Relaxed structures from a DFT study of these cases:
- solid Mg(C2H12B2N)2(thf) (C2H12B2N has SMILES [BH3-][N+]([BH3-])(C)C); molecular crystal, 2 formula units per primitive cell
- gaseous Mg(C2H12B2N)2(thf) (C2H12B2N has SMILES [BH3-][N+]([BH3-])(C)C); 2 formula units per primitive cell

They can include metastable forms, forms that only their symmetry keeps from distorting, and reference structures, such as a clean host or a free molecule. Many lattices were held, and may come from another functional.

The crystal (MgB4C8H32N2O), relaxed in rev-vdW-DF2 with the lattice free:
{"group": "Cc", "cell": {"a": 10.004, "b": 16.711, "c": 10.572, "beta": 112.56}, "sites": [["B", "4a", 0.0458, 0.245, 0.62], ["B", "4a", 0.2904, 0.4719, 0.6907], ["B", "4a", 0.3543, 0.1426, 0.0342], ["B", "4a", 0.3967, 0.3492, 0.6097], ["C", "4a", 0.0479, 0.0729, 0.3193], ["C", "4a", 0.0661, 0.3454, 0.2457], ["C", "4a", 0.2793, 0.2863, 0.0303], ["C", "4a", 0.3521, 0.0738, 0.6485], ["C", "4a", 0.391, 0.2208, 0.2499], ["C", "4a", 0.4464, 0.0391, 0.7868], ["C", "4a", 0.4618, 0.1213, 0.609], ["C", "4a", 0.4852, 0.4888, 0.5978], ["H", "4a", 0.0025, 0.1803, 0.0977], ["H", "4a", 0.0058, 0.4853, 0.777], ["H", "4a", 0.0102, 0.1117, 0.3829], ["H", "4a", 0.0122, 0.0479, 0.6473], ["H", "4a", 0.0197, 0.4185, 0.064], ["H", "4a", 0.0362, 0.2845, 0.265], ["H", "4a", 0.0518, 0.2516, 0.5047], ["H", "4a", 0.0733, 0.1766, 0.6598], ["H", "4a", 0.0753, 0.0133, 0.3668], ["H", "4a", 0.0817, 0.0379, 0.0886], ["H", "4a", 0.1342, 0.2896, 0.7035], ["H", "4a", 0.1449, 0.0999, 0.3109], ["H", "4a", 0.1713, 0.264, 0.018], ["H", "4a", 0.1799, 0.3471, 0.2569], ["H", "4a", 0.2023, 0.4833, 0.5719], ["H", "4a", 0.2418, 0.4232, 0.7504], ["H", "4a", 0.2523, 0.1112, 0.0511], ["H", "4a", 0.2703, 0.1141, 0.66], ["H", "4a", 0.2815, 0.2048, 0.2431], ["H", "4a", 0.2834, 0.2936, 0.9286], ["H", "4a", 0.2975, 0.0265, 0.5746], ["H", "4a", 0.3003, 0.3443, 0.0841], ["H", "4a", 0.304, 0.3588, 0.4932], ["H", "4a", 0.3134, 0.4644, 0.251], ["H", "4a", 0.332, 0.1527, 0.914], ["H", "4a", 0.3513, 0.3065, 0.6789], ["H", "4a", 0.388, 0.0267, 0.8542], ["H", "4a", 0.4, 0.4954, 0.4951], ["H", "4a", 0.4109, 0.17, 0.5361], ["H", "4a", 0.4251, 0.278, 0.3051], ["H", "4a", 0.4616, 0.0977, 0.0912], ["H", "4a", 0.4672, 0.1736, 0.3061], ["Mg", "4a", 0.1324, 0.3663, 0.5532], ["N", "4a", 0.391, 0.2271, 0.1096], ["N", "4a", 0.4322, 0.4349, 0.6804], ["O", "4a", 0.0519, 0.3979, 0.3515]]}

A free molecule (4 B, 8 C, 32 H, 1 Mg, 2 N and 1 O atoms), relaxed in rev-vdW-DF2:
48
pbc="F F F"
H 2.143 -1.726 1.462
H 2.138 -0.03 2.066
H 2.065 1.418 -1.116
H 2.774 -0.114 -1.743
H 4.538 -0.38 1.762
H 4.273 -1.388 0.313
H 3.749 1.638 0.583
H 4.744 0.836 -0.665
H 0.349 2.257 3.276
H -1.292 2.781 3.769
H -0.228 3.891 2.828
H -2.677 2.678 0.392
H -2.094 4.106 1.298
H -3.084 2.849 2.129
H 0.57 -2.879 -2.629
H -0.725 -2.95 -3.866
H -0.646 -4.193 -2.562
H -2.935 -3.68 -1.94
H -3.015 -2.431 -3.238
H -3.39 -1.995 -1.54
H -0.365 1.784 -0.426
H 0.064 3.621 0.179
H -2.064 0.421 0.892
H -2.075 0.529 2.884
H -1.82 -0.081 -1.543
H -1.347 -0.484 -3.445
H -1.176 -3.698 -0.089
H 1.085 2.069 0.983
H -0.35 0.118 1.96
H 0.101 -0.502 -2.069
H -1.698 -1.802 0.266
H 0.21 -2.266 -0.254
O 1.712 -0.283 0.038
C 2.439 -0.692 1.236
C 2.592 0.494 -0.842
C 3.905 -0.514 0.874
C 3.857 0.727 -0.027
C -0.53 2.843 2.979
C -2.313 3.031 1.365
C -0.484 -3.132 -2.808
C -2.76 -2.622 -2.185
N -1.072 2.29 1.712
N -1.335 -2.28 -1.941
B 0.015 2.464 0.555
B -1.42 0.754 1.89
B -1.093 -0.747 -2.29
B -0.98 -2.544 -0.407
Mg -0.353 -0.186 -0.064

A free molecule (4 B, 8 C, 32 H, 1 Mg, 2 N and 1 O atoms), relaxed in rev-vdW-DF2:
48
pbc="F F F"
H 0.218 -3.023 0.554
H 1.516 -2.414 -0.537
H -0.745 -0.69 -2.639
H -2.003 -1.82 -2.024
H 0.887 -4.453 -1.719
H -0.828 -4.277 -1.256
H 0.756 -2.492 -3.203
H -0.796 -3.315 -3.532
H 1.799 1.311 -3.334
H 3.508 1.61 -2.891
H 2.355 2.989 -3.036
H 2.733 3.75 -0.757
H 4.021 2.489 -0.693
H 2.753 2.543 0.568
H -2.598 -1.74 2.403
H -3.85 -0.639 3.056
H -2.468 -1.157 4.092
H -1.911 1.172 4.519
H -3.299 1.685 3.487
H -1.648 2.285 3.138
H 0.42 2.238 0.146
H 0.276 3.213 -1.589
H 1.83 0.118 0.274
H 3.547 0.053 -0.715
H -1.744 1.611 0.754
H -3.609 0.959 1.055
H -0.037 -0.391 3.708
H -0.113 1.253 -1.559
H 1.842 -0.449 -1.686
H -2.229 -0.328 0.396
H 0.178 0.899 2.195
H -0.278 -1.051 1.839
O -0.362 -1.535 -0.773
C 0.457 -2.712 -0.473
C -0.918 -1.646 -2.123
C 0.082 -3.726 -1.543
C -0.192 -2.826 -2.755
C 2.469 1.937 -2.731
C 2.961 2.704 -0.497
C -2.778 -0.888 3.071
C -2.23 1.425 3.496
N 2.11 1.786 -1.299
N -1.986 0.272 2.592
B 0.588 2.162 -1.072
B 2.358 0.274 -0.852
B -2.436 0.656 1.108
B -0.438 -0.091 2.605
Mg -0.167 0.269 0.232
